Relaxed structures: Fm-3m TiN(100) on Fm-3m Li3Sb(110)

10 cells of TiN(100) on 3 of Li3Sb(110), with [01-3] along [001]; the film is strained by +3.4% and −2.5% in the plane and +0.1% along its normal. The learned potential PET-MAD placed the film on the substrate, for up to three pairs of terminations. DFT then relaxed up to 6 Å on each side of the interface, with the rest of the substrate held and the rest of the film rigid, and the same atoms of each slab alone.

The interface (90 Li, 60 N, 30 Sb and 60 Ti atoms), relaxed in r2SCAN+rVV10:
240
Lattice="0 6.5257 0 -13.8431 0 0 0 0 48" pbc="T T F"
Li -13.837 1.407 7.038
Li -9.223 1.407 7.038
Li -4.608 1.407 7.038
Li -13.837 5.12 7.045
Li -9.222 5.12 7.045
Li -4.608 5.12 7.045
Sb -11.531 0.004 7.098
Sb -6.916 0.004 7.098
Sb -2.302 0.004 7.098
Li -11.529 3.261 7.368
Li -6.914 3.261 7.368
Li -2.3 3.261 7.368
Sb -9.227 3.265 9.272
Sb -4.613 3.265 9.272
Sb 0.001 3.265 9.272
Li -9.232 0 9.38
Li -4.617 0 9.38
Li -0.003 0 9.38
Li -11.535 1.572 9.399
Li -6.92 1.572 9.399
Li -2.306 1.572 9.399
Li -11.535 4.956 9.397
Li -6.921 4.956 9.397
Li -2.307 4.956 9.397
Sb -11.536 0 11.664
Sb -6.922 0 11.664
Sb -2.307 0 11.664
Li -9.229 1.631 11.664
Li -4.614 1.631 11.664
Li 0 1.631 11.664
Li -11.536 3.263 11.664
Li -6.922 3.263 11.664
Li -2.307 3.263 11.664
Li -9.229 4.894 11.664
Li -4.614 4.894 11.664
Li 0 4.894 11.664
Li -9.229 0 13.971
Li -4.614 0 13.971
Li 0 0 13.971
Li -11.536 1.631 13.971
Li -6.922 1.631 13.971
Li -2.307 1.631 13.971
Sb -9.229 3.263 13.971
Sb -4.614 3.263 13.971
Sb 0 3.263 13.971
Li -11.536 4.894 13.971
Li -6.922 4.894 13.971
Li -2.307 4.894 13.971
Sb -11.536 0 16.278
Sb -6.922 0 16.278
Sb -2.307 0 16.278
Li -9.229 1.631 16.278
Li -4.614 1.631 16.278
Li 0 1.631 16.278
Li -11.536 3.263 16.278
Li -6.922 3.263 16.278
Li -2.307 3.263 16.278
Li -9.229 4.894 16.278
Li -4.614 4.894 16.278
Li 0 4.894 16.278
Li -9.229 0 18.585
Li -4.614 0 18.585
Li 0 0 18.585
Li -11.536 1.631 18.585
Li -6.922 1.631 18.585
Li -2.307 1.631 18.585
Sb -9.229 3.263 18.585
Sb -4.614 3.263 18.585
Sb 0 3.263 18.585
Li -11.536 4.894 18.585
Li -6.922 4.894 18.585
Li -2.307 4.894 18.585
Sb -11.536 0 20.892
Sb -6.922 0 20.892
Sb -2.307 0 20.892
Li -9.229 1.631 20.892
Li -4.614 1.631 20.892
Li 0 1.631 20.892
Li -11.536 3.263 20.892
Li -6.922 3.263 20.892
Li -2.307 3.263 20.892
Li -9.229 4.894 20.892
Li -4.614 4.894 20.892
Li 0 4.894 20.892
Li -9.229 0 23.2
Li -4.614 0 23.2
Li 0 0 23.2
Li -11.536 1.631 23.2
Li -6.922 1.631 23.2
Li -2.307 1.631 23.2
Sb -9.229 3.263 23.2
Sb -4.614 3.263 23.2
Sb 0 3.263 23.2
Li -11.536 4.894 23.2
Li -6.922 4.894 23.2
Li -2.307 4.894 23.2
Li -4.608 4.937 25.27
Li -4.559 1.632 25.434
Sb -6.899 0.099 25.481
Li -13.833 1.565 25.462
Li -9.29 1.578 25.478
Li -6.956 2.978 25.456
Li -9.196 4.983 25.481
Li -11.536 3.326 25.601
Li -0.045 4.928 25.573
Sb -11.55 6.5 25.59
Sb -2.333 0.011 25.698
Li -2.26 3.2 25.699
Li -6.913 4.766 27.29
Sb -4.606 3.461 27.422
Li -4.721 6.234 27.483
Sb -9.122 3.323 27.643
Sb -0.005 3.107 27.72
Li -11.246 1.655 27.998
Li -8.369 0.321 28.096
Li -0.589 0.275 28.119
Li -11.723 5.005 28.081
Li -3.025 1.599 28.214
Li -2.271 4.374 28.307
Li -6.697 2.452 28.44
N -7.89 0.162 30.239
N -0.89 0.186 30.268
N -10.659 1.475 30.337
N -3.663 1.468 30.29
N -11.969 5.381 30.293
N -6.499 2.773 30.381
Ti -4.41 3.44 30.383
N -2.298 4.114 30.357
N -5.088 5.417 30.365
Ti -12.685 0.847 30.55
Ti -5.771 0.8 30.521
Ti -8.632 2.157 30.472
Ti -1.513 2.177 30.491
Ti -11.312 3.423 30.547
N -9.258 4.106 30.544
Ti -7.187 4.737 30.509
Ti -0.154 4.726 30.456
Ti -3.011 6.064 30.518
N -13.339 2.777 30.567
Ti -9.944 6.013 30.55
Ti -7.864 0.19 32.5
Ti -0.931 0.164 32.498
N -12.688 0.822 32.524
N -5.767 0.821 32.482
Ti -10.604 1.486 32.539
Ti -3.676 1.52 32.484
N -8.543 2.129 32.511
N -1.612 2.132 32.504
Ti -6.476 2.78 32.499
N -11.313 3.435 32.536
N -4.39 3.438 32.466
Ti -2.308 4.091 32.492
N -7.154 4.752 32.496
N -0.232 4.751 32.501
Ti -12.011 5.388 32.533
Ti -5.068 5.368 32.507
N -9.934 6.047 32.519
N -3.005 6.059 32.482
Ti -13.402 2.791 32.576
Ti -9.222 4.078 32.571
N -7.847 0.172 34.629
N -0.933 0.178 34.629
Ti -12.699 0.823 34.603
Ti -5.771 0.837 34.58
N -10.616 1.48 34.646
N -3.693 1.48 34.62
Ti -8.534 2.132 34.597
Ti -1.627 2.14 34.589
N -6.463 2.784 34.632
Ti -11.31 3.437 34.615
Ti -4.394 3.433 34.582
N -2.312 4.093 34.627
Ti -7.139 4.741 34.589
Ti -0.229 4.748 34.598
N -12 5.396 34.643
N -5.076 5.398 34.629
Ti -3.007 6.043 34.583
Ti -9.928 6.051 34.602
N -13.387 2.787 34.665
N -9.229 4.092 34.663
Ti -7.849 0.176 36.742
Ti -0.928 0.176 36.742
N -12.691 0.828 36.713
N -5.77 0.828 36.713
Ti -10.618 1.482 36.742
Ti -3.696 1.482 36.742
N -8.538 2.133 36.713
N -1.617 2.133 36.713
Ti -13.386 2.787 36.742
Ti -6.465 2.787 36.742
N -11.307 3.438 36.713
N -4.385 3.438 36.713
Ti -9.234 4.092 36.742
Ti -2.312 4.092 36.742
N -7.154 4.743 36.713
N -0.232 4.743 36.713
Ti -12.002 5.397 36.742
Ti -5.081 5.397 36.742
N -9.923 6.048 36.713
N -3.001 6.048 36.713
N -7.845 0.175 38.84
N -0.924 0.175 38.84
Ti -12.692 0.828 38.819
Ti -5.771 0.828 38.819
N -10.614 1.48 38.84
N -3.692 1.48 38.84
Ti -8.539 2.133 38.819
Ti -1.618 2.133 38.819
N -13.382 2.785 38.84
N -6.461 2.785 38.84
Ti -11.308 3.438 38.819
Ti -4.386 3.438 38.819
N -9.229 4.09 38.84
N -2.308 4.09 38.84
Ti -7.155 4.744 38.819
Ti -0.233 4.744 38.819
N -11.998 5.395 38.84
N -5.077 5.395 38.84
Ti -9.923 6.049 38.819
Ti -3.002 6.049 38.819
Ti -7.846 0.175 40.816
Ti -0.924 0.175 40.816
Ti -10.614 1.48 40.816
Ti -3.693 1.48 40.816
Ti -13.383 2.786 40.816
Ti -6.461 2.786 40.816
Ti -9.23 4.091 40.816
Ti -2.308 4.091 40.816
Ti -11.998 5.396 40.816
Ti -5.077 5.396 40.816
N -12.689 0.829 40.995
N -5.767 0.829 40.995
N -8.536 2.134 40.995
N -1.614 2.134 40.995
N -11.305 3.439 40.995
N -4.383 3.439 40.995
N -7.152 4.744 40.995
N -0.23 4.744 40.995
N -9.92 6.05 40.995
N -2.999 6.05 40.995

The strained slab of Fm-3m TiN(100) alone (60 N and 60 Ti atoms), relaxed in r2SCAN+rVV10:
120
Lattice="0 6.5257 0 -13.8431 0 0 0 0 24" pbc="T T F"
N -7.855 0.173 6.688
N -0.934 0.173 6.688
N -10.624 1.478 6.688
N -3.702 1.478 6.688
N -13.392 2.783 6.688
N -6.471 2.783 6.688
N -9.239 4.088 6.688
N -2.318 4.088 6.688
N -12.008 5.394 6.688
N -5.087 5.394 6.687
Ti -12.7 0.826 6.859
Ti -5.779 0.826 6.859
Ti -8.548 2.131 6.859
Ti -1.626 2.131 6.859
Ti -11.316 3.436 6.859
Ti -4.394 3.436 6.859
Ti -7.163 4.741 6.859
Ti -0.241 4.741 6.859
Ti -9.932 6.046 6.859
Ti -3.01 6.046 6.859
N -12.7 0.826 8.829
N -5.779 0.826 8.829
N -8.547 2.131 8.829
N -1.626 2.131 8.829
N -11.316 3.436 8.829
N -4.394 3.436 8.829
N -7.163 4.741 8.829
N -0.242 4.741 8.829
N -9.931 6.046 8.829
N -3.01 6.046 8.829
Ti -7.855 0.173 8.863
Ti -0.934 0.173 8.863
Ti -10.623 1.478 8.863
Ti -3.702 1.478 8.863
Ti -13.392 2.783 8.863
Ti -6.471 2.783 8.863
Ti -9.239 4.089 8.863
Ti -2.318 4.088 8.863
Ti -12.008 5.394 8.863
Ti -5.086 5.394 8.863
Ti -12.699 0.825 10.915
Ti -5.779 0.826 10.915
Ti -8.547 2.131 10.915
Ti -1.625 2.13 10.915
Ti -11.316 3.436 10.915
Ti -4.394 3.436 10.915
Ti -7.162 4.741 10.915
Ti -0.241 4.741 10.915
Ti -9.931 6.046 10.915
Ti -3.009 6.046 10.915
N -7.855 0.173 10.973
N -0.933 0.173 10.973
N -10.623 1.478 10.973
N -3.702 1.478 10.973
N -13.392 2.783 10.973
N -6.47 2.783 10.973
N -9.239 4.088 10.973
N -2.317 4.088 10.973
N -12.007 5.393 10.973
N -5.086 5.394 10.973
N -12.698 0.825 13.043
N -5.776 0.825 13.043
N -8.545 2.13 13.043
N -1.623 2.13 13.043
N -11.314 3.435 13.043
N -4.392 3.435 13.043
N -7.161 4.741 13.043
N -0.239 4.741 13.043
N -9.929 6.046 13.043
N -3.008 6.046 13.043
Ti -7.856 0.174 13.072
Ti -0.935 0.174 13.072
Ti -10.625 1.479 13.072
Ti -3.703 1.479 13.072
Ti -13.393 2.784 13.072
Ti -6.472 2.784 13.072
Ti -9.24 4.089 13.072
Ti -2.319 4.089 13.072
Ti -12.009 5.394 13.072
Ti -5.088 5.394 13.072
Ti -12.699 0.826 15.149
Ti -5.777 0.826 15.149
Ti -8.546 2.131 15.149
Ti -1.624 2.131 15.149
Ti -11.315 3.436 15.149
Ti -4.393 3.436 15.149
Ti -7.162 4.741 15.149
Ti -0.24 4.741 15.149
Ti -9.93 6.046 15.149
Ti -3.009 6.046 15.149
N -7.852 0.172 15.17
N -0.93 0.172 15.17
N -10.621 1.477 15.17
N -3.699 1.477 15.17
N -13.389 2.783 15.17
N -6.468 2.783 15.17
N -9.236 4.088 15.17
N -2.315 4.088 15.17
N -12.005 5.393 15.17
N -5.083 5.393 15.17
Ti -7.852 0.173 17.147
Ti -0.931 0.173 17.147
Ti -10.621 1.478 17.147
Ti -3.7 1.478 17.147
Ti -13.39 2.783 17.147
Ti -6.468 2.783 17.147
Ti -9.237 4.088 17.147
Ti -2.315 4.088 17.147
Ti -12.005 5.393 17.147
Ti -5.084 5.393 17.147
N -12.696 0.827 17.325
N -5.774 0.827 17.325
N -8.543 2.132 17.325
N -1.621 2.132 17.325
N -11.311 3.437 17.325
N -4.39 3.437 17.325
N -7.158 4.742 17.325
N -0.237 4.742 17.325
N -9.927 6.047 17.325
N -3.005 6.047 17.325
